Relaxed structures from a DFT study of an O vacancy near the interface of Al2O3 on GaN(0001)

They can include metastable forms and reference structures, such as a clean host or a free molecule. Learned potentials proposed many of the starting structures, and made any amorphous part.

A periodic cell (Al52Ga75H4N75O78, charge -1, net moment 1 μB), relaxed in r2SCAN:
284
Lattice="11.4785 0 0 -0.4415 11.47 0 -0.3313 -0.3754 23.6772" pbc="T T T"
N 0.795 10.083 0.02
N 8.765 2.436 0.115
N 2.53 4.011 0.077
N 10.98 4.793 0.14
N 6.97 8.54 0.145
N 6.546 0.167 0.222
N 0.344 1.686 0.176
N 4.739 6.274 0.157
N 1.689 7.065 0.234
N 10.029 7.823 0.24
N 3.913 9.371 0.171
N 9.157 10.878 0.265
Ga 5.154 1.468 0.667
Ga 2.163 2.195 0.698
Ga 7.359 3.706 0.668
Ga 4.317 4.471 0.741
Ga 6.563 6.73 0.724
Ga 2.541 10.621 0.732
Ga 10.5 3.012 0.778
Ga 1.242 5.254 0.817
Ga 9.574 6.002 0.76
Ga 3.479 7.587 0.816
Ga 0.321 8.345 0.791
Ga 5.677 9.813 0.82
Ga 10.969 11.33 0.782
Ga 8.311 0.71 0.852
Ga 8.692 9.068 0.871
N 5.188 1.437 2.65
N 2.116 2.201 2.664
N 10.509 2.97 2.719
N 7.399 3.721 2.654
N 4.314 4.486 2.697
N 1.235 5.266 2.747
N 9.606 6.009 2.718
N 6.539 6.773 2.694
N 3.44 7.564 2.747
N 0.351 8.325 2.738
N 2.542 10.619 2.695
N 10.955 11.373 2.724
N 8.291 0.686 2.772
N 8.727 9.087 2.794
N 5.652 9.849 2.755
Ga 3.433 0.932 3.336
Ga 5.643 3.209 3.326
Ga 7.843 5.493 3.348
Ga 4.77 6.271 3.342
Ga 6.51 0.179 3.364
Ga 0.359 1.692 3.356
Ga 8.732 2.479 3.365
Ga 2.555 3.974 3.359
Ga 10.941 4.753 3.377
Ga 1.673 7.051 3.387
Ga 10.06 7.795 3.373
Ga 6.961 8.557 3.388
Ga 3.872 9.358 3.367
Ga 0.794 10.104 3.385
Ga 9.184 10.877 3.393
N 6.52 0.177 5.311
N 3.427 0.931 5.295
N 0.35 1.688 5.312
N 8.742 2.465 5.319
N 5.647 3.219 5.285
N 2.544 3.979 5.314
N 10.943 4.746 5.33
N 7.85 5.51 5.3
N 4.763 6.285 5.298
N 1.666 7.041 5.333
N 10.064 7.8 5.326
N 6.968 8.579 5.333
N 3.869 9.353 5.317
N 0.785 10.1 5.332
N 9.187 10.876 5.34
Ga 5.188 1.442 5.945
Ga 7.409 3.732 5.949
Ga 4.319 4.496 5.921
Ga 6.532 6.789 5.943
Ga 3.435 7.562 5.944
Ga 11.393 -0.09 5.987
Ga 8.291 0.676 5.959
Ga 2.107 2.197 5.97
Ga 10.511 2.959 5.973
Ga 1.226 5.258 5.979
Ga 9.612 6.019 5.96
Ga 0.344 8.317 5.981
Ga 8.747 9.084 5.965
Ga 5.638 9.864 5.953
Ga 2.545 10.624 5.968
N -0.075 -0.099 7.944
N 8.292 0.666 7.914
N 5.175 1.448 7.894
N 2.098 2.197 7.933
N 10.517 2.949 7.936
N 7.414 3.736 7.901
N 4.316 4.509 7.868
N 9.607 6.018 7.912
N 6.542 6.811 7.89
N 3.426 7.571 7.895
N 0.346 8.31 7.937
N 8.765 9.087 7.918
N 5.633 9.88 7.903
N 2.532 10.626 7.919
N 1.217 5.257 7.953
Ga 8.738 2.449 8.54
Ga 5.635 3.231 8.504
Ga 2.571 3.977 8.537
Ga 4.768 6.299 8.483
Ga 6.978 8.614 8.511
Ga 3.864 9.36 8.534
Ga 6.511 0.202 8.555
Ga 3.423 0.928 8.58
Ga 0.348 1.667 8.623
Ga 10.906 4.745 8.575
Ga 7.843 5.526 8.555
Ga 1.677 7.053 8.57
Ga 10.065 7.784 8.581
Ga 0.79 10.081 8.608
Ga 9.194 10.877 8.573
N 5.631 3.253 10.436
N 4.781 6.323 10.408
N 6.988 8.667 10.446
N 6.483 0.254 10.509
N 3.4 0.923 10.54
N 8.739 2.45 10.483
N 2.602 3.975 10.503
N 7.814 5.533 10.522
N 10.069 7.751 10.54
N 3.853 9.375 10.478
N 9.216 10.886 10.524
N 0.343 1.633 10.624
N 10.875 4.742 10.555
N 1.698 7.028 10.561
N 0.801 10.018 10.577
Ga 7.394 3.719 11.048
Ga 1.224 5.214 11
Ga 10.476 2.928 11.139
Ga 4.376 4.561 11.064
Ga 6.51 6.871 11.065
Ga 3.488 7.588 11.083
Ga 8.774 9.109 11.085
Ga 5.631 9.925 11.056
Ga 8.279 0.666 11.176
Ga 5.138 1.525 11.177
Ga 2.119 2.212 11.191
Ga 0.339 8.236 11.249
Ga 2.537 10.61 11.204
Ga 9.536 6.018 11.273
Ga -0.51 11.271 11.294
H 8.306 0.609 12.711
O 1.101 5.03 12.838
O 6.579 7.389 12.833
O 7.319 3.373 12.88
O 4.786 4.799 12.909
O 3.882 7.518 12.89
O 9.073 8.969 12.921
O 5.335 10.003 12.877
O 4.761 1.97 12.958
O 1.836 2.451 13.034
O 10.401 3.008 13.089
O 9.027 6.135 13.143
O -0.248 10.711 13.097
O 2.557 10.837 13.094
O 0.22 7.859 13.168
Al 5.609 3.335 13.741
Al 8.137 7.678 13.654
Al 0.523 3.585 13.786
Al 5.294 8.39 13.801
Al 8.738 2.919 13.884
Al 4.028 6.075 13.914
Al 0.833 6.381 13.934
Al 4.166 10.898 13.938
Al 10.571 9.205 14.063
Al 1.133 11.142 14.3
Al 2.876 2.405 14.49
O 8.658 1.349 14.752
O -0.291 5.244 14.837
O 2.426 6.21 14.753
O 6.964 8.628 14.849
Al 9.339 5.748 14.919
O 5.545 0.479 14.999
O 4.122 3.631 14.986
O 4.256 9.429 14.978
O 5.077 6.865 15.068
O 9.644 7.636 15.107
O 0.424 0.791 15.172
O 3.059 0.755 15.212
O 6.642 2.996 15.236
O 8.971 4.028 15.194
O 0.713 9.633 15.237
O 9.447 10.256 15.212
O 1.382 3.147 15.348
Al 10.149 0.512 15.363
Al 7.028 1.191 15.581
O 7.523 5.952 15.666
Al 7.964 9.647 15.93
Al 6.497 7.333 16.127
Al 7.46 4.236 16.299
Al 4.507 0.854 16.487
Al 2.422 6.51 16.496
O 7.264 11.104 16.545
Al 0.637 1.99 16.619
Al -0.163 5.093 16.642
Al 4.345 3.985 16.713
Al 4.075 9.17 16.668
O 10.33 1.451 16.838
O 2.592 8.23 16.848
O 0.745 6.53 16.889
Al 0.972 9.1 16.892
O 9.725 5.846 16.972
Al 9.613 7.628 17.022
O 7.966 8.29 17.08
O 6.155 1.446 17.201
O 3.826 2.385 17.263
O 5.92 4.536 17.385
O 3.221 5.228 17.398
O 5.334 8.072 17.357
O 10.762 8.912 17.448
O -0.015 3.565 17.494
O 3.983 10.772 17.454
O 8.504 3.846 17.79
Al 9.574 2.486 18.018
Al 7.161 0.371 18.061
O 1.525 1.41 18.106
O 1.566 9.874 18.464
Al 9.062 5.379 18.725
O 8.487 1.221 18.755
Al 3.272 2.325 18.935
O 9.672 7.243 19.019
Al 5.091 7.693 19.081
Al 10.256 9.316 19.135
Al 1.528 -0.01 19.198
Al 5.864 4.647 19.212
O 5.908 10.82 19.249
O 2.135 3.699 19.32
O 8.665 10.153 19.333
Al 4.089 10.676 19.349
O -0.634 11.035 19.282
Al 0.309 3.499 19.386
O 10.732 4.997 19.414
Al 2.91 5.349 19.359
O 4.633 6.027 19.39
O 1.67 6.67 19.445
O 3.764 8.838 19.416
O 10.578 2.207 19.492
O 3.391 0.623 19.591
Al 1.952 8.469 19.643
Al 9.86 0.51 19.653
O 4.812 3.242 19.669
O 7.536 5.163 19.778
Al -0.204 6.699 19.827
O 6.567 8.068 19.907
Al 7.105 9.696 19.864
O 0.127 8.521 20.063
O 1.573 -0.267 21.121
O 0.557 3.671 21.297
O 3.011 5.179 21.289
O 3.988 10.663 21.314
O 9.306 0.625 21.387
O 6.929 2.687 21.389
O 5.681 4.825 21.503
O 10.731 6.362 21.548
O 2.061 8.682 21.455
O 3.392 2.309 21.553
Al 5.178 3.02 21.566
O 9.14 3.804 21.566
Al 7.496 4.646 21.608
O 7.181 9.825 21.624
Al 3.149 0.471 21.672
O 4.867 7.684 21.706
O 10.041 9.313 21.694
Al 0.463 9.593 21.755
Al 8.498 2.149 21.928
Al 2.235 3.677 21.875
Al 6.775 8.025 21.876
Al 10.667 4.584 21.953
Al 4.434 5.973 21.979
Al 3.696 9.031 21.995
Al 9.438 7.537 22.066
Al 8.749 10.464 22.125
H 0.001 1.292 22.831
H 6.256 -0.286 22.881
H 1.361 6.708 22.891
N 3.088 0.509 23.636
N 5.258 2.847 23.622
N 7.535 5.08 23.616

A periodic cell (Al52Ga75H4N75O78, charge +2), relaxed in HSE06:
284
Lattice="11.4785 0 0 -0.4415 11.47 0 -0.3313 -0.3754 23.6772" pbc="T T T"
N 5.561 3.255 0.004
N 2.53 4.018 0.049
N 0.801 10.134 0.032
N 8.725 2.474 0.106
N 10.919 4.802 0.069
N 6.527 0.232 0.23
N 0.313 1.724 0.184
N 4.749 6.275 0.166
N 1.665 7.082 0.242
N 6.938 8.66 0.221
N 3.896 9.387 0.177
N 10.1 7.924 0.345
N 9.161 10.903 0.269
Ga 5.095 1.474 0.686
Ga 2.139 2.215 0.693
Ga 2.538 10.655 0.737
Ga 10.466 3.032 0.777
Ga 7.234 3.385 0.81
Ga 4.288 4.485 0.77
Ga 1.249 5.247 0.765
Ga 3.433 7.614 0.809
Ga 5.621 9.928 0.847
Ga 10.966 11.368 0.793
Ga 8.311 0.695 0.856
Ga 9.932 6.162 0.904
Ga 6.286 7.064 0.908
Ga 0.395 8.445 0.857
Ga 8.69 9.126 0.919
N 5.176 1.468 2.668
N 2.105 2.224 2.662
N 10.493 2.997 2.716
N 7.388 3.749 2.672
N 4.292 4.516 2.719
N 1.211 5.284 2.713
N 3.434 7.583 2.743
N 2.537 10.645 2.702
N 10.949 11.397 2.734
N 8.281 0.716 2.775
N 9.61 6.043 2.75
N 6.519 6.817 2.754
N 0.361 8.358 2.783
N 8.721 9.122 2.83
N 5.633 9.889 2.777
Ga 6.499 0.215 3.394
Ga 3.418 0.955 3.355
Ga 0.354 1.713 3.365
Ga 8.745 2.488 3.402
Ga 5.596 3.234 3.37
Ga 2.528 3.992 3.368
Ga 10.954 4.75 3.416
Ga 7.837 5.526 3.364
Ga 4.723 6.285 3.398
Ga 1.668 7.061 3.404
Ga 10.066 7.862 3.43
Ga 6.958 8.633 3.447
Ga 3.855 9.382 3.39
Ga 0.797 10.146 3.42
Ga 9.185 10.916 3.423
N 6.516 0.201 5.326
N 3.42 0.953 5.302
N 0.343 1.71 5.312
N 8.736 2.488 5.33
N 5.639 3.243 5.299
N 2.533 4 5.314
N 10.939 4.766 5.341
N 7.847 5.533 5.291
N 4.755 6.306 5.322
N 1.663 7.054 5.339
N 3.861 9.371 5.327
N 10.06 7.824 5.352
N 6.963 8.607 5.362
N 0.78 10.124 5.35
N 9.182 10.901 5.354
Ga 4.304 4.514 5.944
Ga 11.39 -0.067 6.009
Ga 8.285 0.695 5.985
Ga 5.179 1.46 5.966
Ga 2.099 2.215 5.983
Ga 10.51 2.975 5.995
Ga 7.403 3.755 5.965
Ga 1.225 5.277 6.004
Ga 9.608 6.04 5.981
Ga 6.528 6.812 5.965
Ga 3.425 7.586 5.971
Ga 0.349 8.338 6.003
Ga 8.745 9.114 5.999
Ga 5.625 9.889 5.98
Ga 2.54 10.646 5.989
N 8.293 0.681 7.921
N 5.174 1.46 7.898
N 2.095 2.209 7.931
N 10.519 2.963 7.938
N 7.412 3.753 7.897
N 4.312 4.521 7.872
N 9.605 6.03 7.915
N 6.542 6.823 7.894
N 3.427 7.583 7.905
N 0.349 8.322 7.943
N 8.765 9.103 7.933
N 5.631 9.892 7.913
N 2.531 10.637 7.925
N -0.075 -0.086 7.951
N 1.217 5.27 7.959
Ga 8.738 2.465 8.544
Ga 5.633 3.243 8.51
Ga 2.57 3.986 8.548
Ga 4.769 6.31 8.497
Ga 6.978 8.627 8.527
Ga 6.512 0.213 8.567
Ga 3.42 0.939 8.587
Ga 0.348 1.677 8.635
Ga 10.905 4.758 8.585
Ga 7.842 5.538 8.567
Ga 1.678 7.066 8.586
Ga 10.067 7.799 8.593
Ga 3.862 9.374 8.55
Ga 0.789 10.093 8.624
Ga 9.196 10.892 8.594
N 5.632 3.256 10.428
N 4.786 6.325 10.412
N 6.492 0.256 10.507
N 3.398 0.927 10.532
N 8.745 2.467 10.469
N 2.604 3.98 10.498
N 10.881 4.751 10.549
N 7.816 5.539 10.518
N 10.073 7.76 10.537
N 6.993 8.672 10.451
N 3.857 9.382 10.481
N 9.22 10.895 10.535
N 0.345 1.639 10.618
N 1.704 7.035 10.558
N 0.802 10.024 10.581
Ga 7.394 3.724 11.046
Ga 1.23 5.221 11
Ga 10.48 2.935 11.137
Ga 4.381 4.56 11.067
Ga 6.515 6.875 11.073
Ga 3.497 7.594 11.086
Ga 8.778 9.116 11.097
Ga 5.636 9.928 11.065
Ga 8.285 0.687 11.172
Ga 5.144 1.521 11.161
Ga 2.123 2.216 11.189
Ga 2.54 10.615 11.21
Ga 9.539 6.027 11.265
Ga 0.343 8.239 11.252
Ga -0.505 11.276 11.308
H 8.338 0.674 12.712
O 1.118 5.024 12.825
O 6.598 7.389 12.835
O 4.776 1.919 12.935
O 7.318 3.347 12.857
O 4.793 4.772 12.907
O 3.908 7.512 12.882
O 9.091 8.967 12.924
O 5.343 10 12.877
O 1.83 2.44 13.024
O 10.407 2.994 13.069
O 9.045 6.14 13.12
O -0.236 10.712 13.106
O 2.562 10.819 13.09
O 0.24 7.847 13.153
Al 5.607 3.283 13.72
Al 8.158 7.675 13.656
Al 0.524 3.583 13.771
Al 5.314 8.392 13.801
Al 8.732 2.874 13.861
Al 4.066 6.073 13.897
Al 0.868 6.377 13.922
Al 4.169 10.893 13.936
Al 10.588 9.197 14.066
Al 1.147 11.106 14.32
Al 2.854 2.358 14.48
O 2.464 6.185 14.738
O 8.681 1.319 14.764
O -0.263 5.227 14.805
Al 9.366 5.728 14.88
O 6.985 8.617 14.851
O 5.552 0.457 15.005
O 4.111 3.559 14.953
O 4.271 9.42 14.972
O 8.971 4.022 15.132
O 5.098 6.859 15.067
O 9.658 7.615 15.092
O 3.07 0.715 15.203
O 0.458 0.754 15.222
O 6.662 2.946 15.194
O 0.725 9.582 15.232
O 9.469 10.245 15.228
O 1.371 3.13 15.338
Al 10.179 0.501 15.377
Al 7.04 1.157 15.581
O 7.56 5.948 15.674
Al 7.983 9.635 15.927
Al 6.522 7.322 16.117
Al 7.466 4.209 16.218
Al 4.519 0.823 16.48
Al 2.472 6.503 16.474
Al 0.65 2 16.635
Al -0.083 5.095 16.593
O 7.263 11.076 16.551
Al 4.288 3.933 16.66
Al 4.107 9.158 16.657
O 10.356 1.496 16.828
O 0.777 6.578 16.816
O 9.792 5.812 16.939
O 2.642 8.208 16.863
Al 0.986 9.007 16.874
Al 9.628 7.602 16.984
O 7.991 8.278 17.08
O 6.155 1.421 17.203
O 5.876 4.498 17.246
O 3.801 2.345 17.253
O 3.2 5.187 17.41
O 5.356 8.052 17.364
O 10.77 8.878 17.438
O 0.093 3.626 17.529
O 3.997 10.745 17.472
O 8.51 3.8 17.714
Al 9.502 2.415 18.02
Al 7.126 0.315 18.064
O 1.523 1.426 18.165
O 1.553 9.823 18.469
Al 9.092 5.347 18.595
O 8.476 1.138 18.754
Al 3.221 2.28 18.91
Al 5.821 4.613 19.01
O 9.69 7.167 18.993
Al 5.091 7.67 19.071
Al 10.281 9.312 19.096
Al 1.533 -0.05 19.199
O 5.915 10.74 19.259
O -0.636 11.03 19.282
Al 0.296 3.45 19.377
O 2.134 3.665 19.42
Al 2.914 5.314 19.366
O 4.649 5.992 19.406
O 8.696 10.097 19.431
Al 4.094 10.633 19.359
O 10.524 2.197 19.484
O 7.464 5.205 19.491
O 1.639 6.621 19.455
O 3.754 8.788 19.469
O 3.39 0.587 19.605
O 4.802 3.272 19.622
O 10.637 4.916 19.556
Al 1.932 8.429 19.649
Al 9.85 0.486 19.686
Al -0.227 6.668 19.842
Al 7.116 9.636 19.896
O 6.526 8.031 19.967
O 0.096 8.504 20.08
O 1.571 -0.3 21.127
O 0.507 3.598 21.325
O 3.077 5.134 21.305
Al 7.581 5.114 21.255
O 3.972 10.619 21.331
O 9.301 0.62 21.423
O 6.676 2.005 21.361
Al 5.218 2.924 21.451
O 2.024 8.628 21.476
Al 3.158 0.449 21.644
O 3.426 2.282 21.556
O 8.863 3.841 21.566
O 5.853 4.701 21.597
O 10.811 6.338 21.59
O 7.238 9.7 21.668
Al 2.232 3.639 21.806
Al 10.55 4.537 21.797
O 4.837 7.624 21.779
O 10.023 9.216 21.783
Al 0.457 9.571 21.752
Al 8.296 2.103 21.874
Al 6.654 7.987 21.936
Al 4.528 5.873 21.956
Al 3.662 8.991 21.98
N 7.937 6.662 22.067
Al 8.764 10.44 22.117
Al 9.571 7.464 22.182
H -0.04 1.33 22.842
H 6.222 -0.186 22.887
H 1.317 6.753 22.901
N 3.068 0.533 23.641

A periodic cell (Al52Ga75H4N75O78, charge +2), relaxed in HSE06:
284
Lattice="11.4785 0 0 -0.4415 11.47 0 -0.3313 -0.3754 23.6772" pbc="T T T"
N 3.461 0.927 0.005
N 10.117 7.899 0.003
N 8.783 2.453 0.131
N 2.547 4.028 0.091
N 11.012 4.803 0.096
N 6.99 8.534 0.057
N 6.563 0.184 0.226
N 0.36 1.722 0.209
N 4.74 6.297 0.157
N 1.705 7.106 0.239
N 3.897 9.408 0.196
N 0.843 10.199 0.172
N 9.172 10.912 0.277
Ga 9.632 6.055 0.644
Ga 5.189 1.511 0.716
Ga 2.179 2.228 0.74
Ga 7.393 3.745 0.666
Ga 6.569 6.721 0.697
Ga 10.513 3.049 0.794
Ga 4.328 4.491 0.76
Ga 1.256 5.276 0.814
Ga 3.498 7.607 0.843
Ga 0.384 8.409 0.843
Ga 8.746 9.081 0.781
Ga 5.673 9.846 0.83
Ga 2.605 10.697 0.849
Ga 8.318 0.737 0.877
Ga 10.957 11.408 0.872
N 7.425 3.757 2.641
N 9.634 6.061 2.627
N 5.211 1.463 2.678
N 2.132 2.225 2.693
N 10.522 3.004 2.726
N 4.328 4.51 2.707
N 1.25 5.294 2.74
N 6.556 6.798 2.656
N 0.364 8.359 2.748
N 8.751 9.094 2.712
N 5.676 9.864 2.742
N 8.304 0.707 2.783
N 3.456 7.591 2.761
N 2.575 10.655 2.768
N 10.96 11.41 2.78
Ga 5.667 3.244 3.338
Ga 7.878 5.531 3.317
Ga 4.791 6.293 3.349
Ga 6.528 0.198 3.385
Ga 3.457 0.975 3.389
Ga 0.37 1.735 3.394
Ga 8.748 2.505 3.375
Ga 2.567 4.005 3.376
Ga 10.95 4.795 3.361
Ga 1.69 7.069 3.403
Ga 10.068 7.818 3.368
Ga 6.992 8.571 3.37
Ga 3.899 9.373 3.405
Ga 0.81 10.141 3.424
Ga 9.185 10.884 3.4
N 6.53 0.19 5.319
N 3.44 0.957 5.327
N 0.36 1.713 5.333
N 8.751 2.484 5.319
N 5.66 3.24 5.286
N 2.552 4.003 5.322
N 10.949 4.775 5.313
N 7.87 5.535 5.268
N 4.778 6.306 5.294
N 1.676 7.063 5.337
N 10.073 7.822 5.309
N 6.985 8.597 5.309
N 3.887 9.37 5.335
N 9.191 10.884 5.337
N 0.797 10.12 5.352
Ga 7.422 3.76 5.944
Ga 4.331 4.516 5.928
Ga 6.549 6.807 5.938
Ga -0.081 -0.07 5.999
Ga 8.3 0.692 5.967
Ga 5.206 1.463 5.965
Ga 2.117 2.221 5.994
Ga 10.518 2.988 5.978
Ga 1.232 5.279 5.986
Ga 9.621 6.041 5.96
Ga 3.448 7.577 5.958
Ga 0.352 8.335 5.991
Ga 8.756 9.098 5.974
Ga 5.657 9.876 5.969
Ga 2.561 10.643 5.991
N -0.072 -0.087 7.948
N 8.298 0.678 7.914
N 5.186 1.459 7.904
N 2.104 2.21 7.943
N 10.523 2.966 7.933
N 7.419 3.754 7.888
N 4.321 4.521 7.866
N 9.612 6.032 7.904
N 6.549 6.821 7.879
N 3.432 7.581 7.899
N 0.35 8.321 7.938
N 8.769 9.095 7.917
N 5.642 9.886 7.91
N 2.542 10.636 7.932
N 1.221 5.271 7.951
Ga 8.74 2.466 8.532
Ga 5.642 3.245 8.507
Ga 2.577 3.99 8.542
Ga 4.776 6.308 8.487
Ga 6.984 8.618 8.52
Ga 3.87 9.367 8.549
Ga 6.519 0.208 8.569
Ga 3.431 0.941 8.592
Ga 0.352 1.68 8.626
Ga 10.908 4.761 8.575
Ga 7.848 5.537 8.554
Ga 1.681 7.065 8.575
Ga 10.069 7.796 8.586
Ga 0.796 10.092 8.613
Ga 9.197 10.885 8.578
N 5.63 3.26 10.431
N 4.78 6.326 10.408
N 6.486 0.248 10.522
N 3.398 0.931 10.547
N 8.736 2.467 10.467
N 2.599 3.983 10.501
N 10.875 4.752 10.548
N 7.813 5.535 10.514
N 10.067 7.757 10.54
N 6.988 8.662 10.451
N 3.851 9.374 10.492
N 9.212 10.885 10.525
N 0.343 1.641 10.621
N 1.694 7.036 10.56
N 0.804 10.026 10.577
Ga 1.222 5.222 10.995
Ga 10.472 2.936 11.125
Ga 7.387 3.724 11.053
Ga 4.374 4.564 11.068
Ga 6.508 6.865 11.069
Ga 3.487 7.581 11.097
Ga 8.768 9.108 11.093
Ga 5.633 9.915 11.067
Ga 8.285 0.683 11.162
Ga 5.143 1.532 11.179
Ga 2.121 2.222 11.2
Ga 0.336 8.245 11.245
Ga 2.538 10.619 11.209
Ga 9.53 6.023 11.27
Ga -0.514 11.275 11.284
H 8.362 0.687 12.704
O 1.101 5.031 12.83
O 6.567 7.354 12.842
O 4.771 1.964 12.948
O 7.3 3.366 12.883
O 4.752 4.785 12.913
O 3.847 7.463 12.909
O 9.047 8.946 12.928
O 5.329 9.938 12.888
O 1.823 2.463 13.045
O 10.384 3.004 13.065
O 9.024 6.12 13.136
O -0.257 10.693 13.083
O 2.553 10.841 13.112
O 0.2 7.865 13.172
Al 5.586 3.326 13.731
Al 8.124 7.645 13.669
Al 0.496 3.585 13.766
Al 5.274 8.319 13.807
Al 8.723 2.873 13.853
Al 0.807 6.377 13.914
Al 4.164 10.814 13.93
Al 3.97 6.025 13.953
Al 10.543 9.205 14.04
Al 1.107 11.159 14.293
Al 2.817 2.428 14.532
O 8.613 1.325 14.769
O -0.311 5.247 14.814
O 2.357 6.212 14.809
Al 9.309 5.712 14.918
O 6.933 8.566 14.874
O 5.47 0.432 15.004
O 4.063 3.666 14.987
O 4.219 9.363 14.983
O 0.353 0.806 15.113
O 5.033 6.825 15.095
O 9.571 7.599 15.136
O 8.938 3.982 15.166
O 9.43 10.206 15.212
O 2.963 0.789 15.27
O 6.57 2.957 15.254
O 0.694 9.673 15.266
Al 10.095 0.462 15.352
O 1.308 3.162 15.363
Al 6.967 1.146 15.572
O 7.485 5.91 15.679
Al 7.954 9.578 15.927
Al 6.452 7.28 16.14
Al 7.442 4.188 16.277
Al 4.446 0.81 16.484
O 7.234 11.04 16.515
Al 0.592 1.912 16.589
Al -0.204 4.943 16.589
Al 2.341 6.439 16.563
Al 4.35 3.976 16.708
Al 4.013 9.097 16.661
O 10.313 1.27 16.889
O 9.696 5.726 16.905
O 2.496 8.184 16.887
Al 0.946 9.13 16.896
O 0.723 6.277 17.121
Al 9.535 7.509 17.064
O 7.913 8.261 17.139
O 6.103 1.349 17.212
O 3.832 2.378 17.265
O 5.915 4.524 17.396
O 3.257 5.22 17.441
O 5.278 8.032 17.411
O -0.131 3.419 17.46
O 10.763 8.778 17.456
O 3.901 10.701 17.463
O 8.454 3.735 17.78
Al 7.14 0.283 18.033
Al 9.568 2.398 17.987
O 1.492 1.412 18.115
O 1.436 9.829 18.569
Al 9.042 5.224 18.695
O 8.456 1.121 18.755
Al 3.339 2.338 18.943
O 9.571 6.986 18.959
Al 5.007 7.67 19.121
Al 10.39 9.386 19.074
Al 1.56 0.048 19.233
Al 5.86 4.63 19.197
O 5.932 10.656 19.215
Al 0.33 3.344 19.336
O 2.144 3.663 19.311
O 8.761 10.05 19.342
Al 4.085 10.633 19.331
O 10.721 4.812 19.394
Al 2.902 5.316 19.359
O -0.588 11.054 19.375
O 10.532 2.136 19.495
O 4.624 6.002 19.465
O 1.69 6.659 19.503
O 3.678 8.816 19.499
O 3.418 0.616 19.579
Al -0.209 6.508 19.599
Al 9.845 0.481 19.652
O 4.834 3.236 19.695
Al 1.834 8.439 19.709
O 7.525 5.095 19.816
Al 7.194 9.559 19.775
O 6.485 7.993 20.072
O -0.101 8.283 20.096
O 1.598 0 21.199
O 0.578 3.508 21.289
O 2.974 5.15 21.304
O 3.989 10.678 21.343
O 9.278 0.616 21.383
O 6.925 2.673 21.43
O 10.884 6.21 21.439
O 1.865 8.874 21.483
O 3.453 2.335 21.584
Al 5.181 3.045 21.601
O 9.144 3.752 21.566
Al 7.475 4.516 21.587
O 5.673 4.83 21.555
O 7.333 9.722 21.569
Al 3.232 0.553 21.721
O 4.653 7.721 21.742
O 10.268 9.569 21.771
Al 8.504 2.124 21.946
Al 2.23 3.645 21.887
Al 10.708 4.473 21.89
Al 10.374 7.781 21.918
Al 6.361 8.272 21.907
Al 4.384 5.942 21.977
Al 3.531 9.099 22.025
Al 0.56 10.026 22.004
Al 8.799 10.509 22.151
H 6.242 -0.221 22.885
H 0.026 1.344 22.867
H 1.396 6.711 22.899
N 7.574 5.137 23.542
N 5.288 2.88 23.656
